Relaxed crystal structures

CuGa3As2Te2 (C2), relaxed in r2SCAN:
{"group": "C2", "cell": {"a": 13.012, "b": 5.858, "c": 5.87, "beta": 116.21}, "sites": [["Cu", "2a", 0, 0.035, 0], ["Ga", "2b", 0, 0.4677, 0.5], ["Ga", "4c", 0.2499, 0.5146, 0.2898], ["As", "4c", 0.1204, 0.2511, 0.3577], ["Te", "4c", 0.1216, 0.7631, 0.8727]]}
